Relaxed structures: P63/mmc Li3P(0001) on Pnma GeS(100)

2 cells of Li3P(0001) on 2 of GeS(100), with [11-20] along [001]; the film is strained by +4.5% and −1.5% in the plane and +0.2% along its normal. The learned potential PET-MAD placed the film on the substrate, for up to three pairs of terminations. DFT then relaxed up to 6 Å on each side of the interface, with the rest of the substrate held and the rest of the film rigid, and the same atoms of each slab alone.

The interface (20 Ge, 36 Li, 12 P and 20 S atoms), relaxed in r2SCAN+rVV10:
88
Lattice="0 4.4093 0 -7.2042 0 0 0 0 60.48" pbc="T T F"
Ge -4.503 2.646 6.736
Ge -0.901 2.646 6.736
S -6.301 4.247 7.047
S -2.699 4.247 7.047
S -4.499 2.056 9.078
S -0.897 2.056 9.078
Ge -6.3 0.457 9.379
Ge -2.698 0.457 9.379
Ge -4.503 3.83 12.101
Ge -0.9 3.83 12.101
S -6.304 2.235 12.396
S -2.702 2.235 12.396
S -4.503 0.03 14.466
S -0.9 0.03 14.466
Ge -6.304 1.626 14.761
Ge -2.702 1.626 14.761
Ge -4.503 2.784 17.36
Ge -0.9 2.784 17.36
S -6.304 4.379 17.656
S -2.702 4.379 17.656
S -4.503 2.174 19.725
S -0.9 2.174 19.725
Ge -6.304 0.579 20.021
Ge -2.702 0.579 20.021
Ge -4.503 3.83 22.62
Ge -0.9 3.83 22.62
S -6.304 2.235 22.915
S -2.702 2.235 22.915
S -4.503 0.03 24.985
S -0.9 0.03 24.985
Ge -6.304 1.626 25.28
Ge -2.702 1.626 25.28
Ge -4.412 2.96 27.822
Ge -0.993 2.922 27.906
S -6.312 0.083 28.119
S -2.701 0.071 28.242
S -4.536 2.292 30.348
S -0.853 2.313 30.402
Ge -6.286 0.55 30.458
Ge -2.733 1.132 31.337
Li -1.143 3.705 32.312
Li -5.308 2.439 32.573
P -2.836 2.184 33.729
Li -3.99 4.399 33.706
P -6.424 4.236 33.932
Li -0.391 1.959 33.998
Li -1.587 4.239 34.97
Li -5.182 2.112 35.084
Li -2.776 2.044 36.321
Li -6.395 4.285 36.367
P -5.124 2.061 37.594
Li -0.345 2.073 37.573
Li -3.956 4.264 37.574
P -1.541 4.275 37.551
Li -2.789 2.067 38.84
Li -6.391 4.271 38.84
Li -5.186 2.066 40.093
Li -1.584 4.27 40.093
P -2.827 2.068 41.353
Li -0.406 2.067 41.354
P -6.429 4.273 41.353
Li -4.008 4.271 41.354
Li -5.185 2.066 42.614
Li -1.583 4.271 42.614
Li -2.789 2.066 43.867
Li -6.391 4.271 43.867
P -5.146 2.065 45.127
Li -0.363 2.066 45.126
Li -3.965 4.271 45.126
P -1.544 4.27 45.127
Li -2.789 2.067 46.388
Li -6.391 4.271 46.388
Li -5.186 2.066 47.64
Li -1.584 4.27 47.64
P -2.827 2.068 48.9
Li -0.406 2.067 48.901
P -6.429 4.273 48.9
Li -4.008 4.271 48.901
Li -5.181 2.066 50.15
Li -1.579 4.27 50.15
Li -2.779 2.064 51.369
Li -6.381 4.269 51.369
Li -0.338 2.064 52.566
Li -3.94 4.269 52.566
P -5.124 2.064 52.675
P -1.522 4.269 52.675
Li -2.779 2.066 53.806
Li -6.381 4.27 53.806

The strained slab of P63/mmc Li3P(0001) alone (36 Li and 12 P atoms), relaxed in r2SCAN+rVV10:
48
Lattice="0 4.4093 0 -7.2042 0 0 0 0 34.56" pbc="T T F"
Li -5.196 2.067 6.697
Li -1.594 4.272 6.697
P -2.85 2.067 7.817
P -6.452 4.272 7.817
Li -0.432 2.068 7.915
Li -4.034 4.272 7.915
Li -5.194 2.068 9.137
Li -1.592 4.273 9.137
Li -2.793 2.068 10.353
Li -6.395 4.273 10.353
P -5.14 2.069 11.621
Li -0.357 2.069 11.621
Li -3.959 4.273 11.621
P -1.538 4.273 11.621
Li -2.791 2.069 12.865
Li -6.394 4.274 12.865
Li -5.188 2.068 14.118
Li -1.586 4.273 14.118
P -2.829 2.071 15.378
Li -0.408 2.07 15.379
P -6.432 4.275 15.378
Li -4.01 4.274 15.379
Li -5.188 2.069 16.639
Li -1.586 4.274 16.639
Li -2.791 2.069 17.892
Li -6.393 4.274 17.892
P -5.148 2.068 19.152
Li -0.365 2.069 19.151
Li -3.968 4.273 19.151
P -1.546 4.272 19.152
Li -2.791 2.069 20.413
Li -6.394 4.274 20.413
Li -5.188 2.068 21.666
Li -1.586 4.273 21.666
P -2.829 2.071 22.925
Li -0.408 2.07 22.926
P -6.432 4.275 22.925
Li -4.01 4.274 22.926
Li -5.183 2.068 24.175
Li -1.581 4.273 24.175
Li -2.782 2.067 25.394
Li -6.384 4.271 25.394
Li -0.34 2.067 26.591
Li -3.942 4.271 26.591
P -5.127 2.067 26.7
P -1.524 4.271 26.7
Li -2.781 2.068 27.831
Li -6.383 4.273 27.831
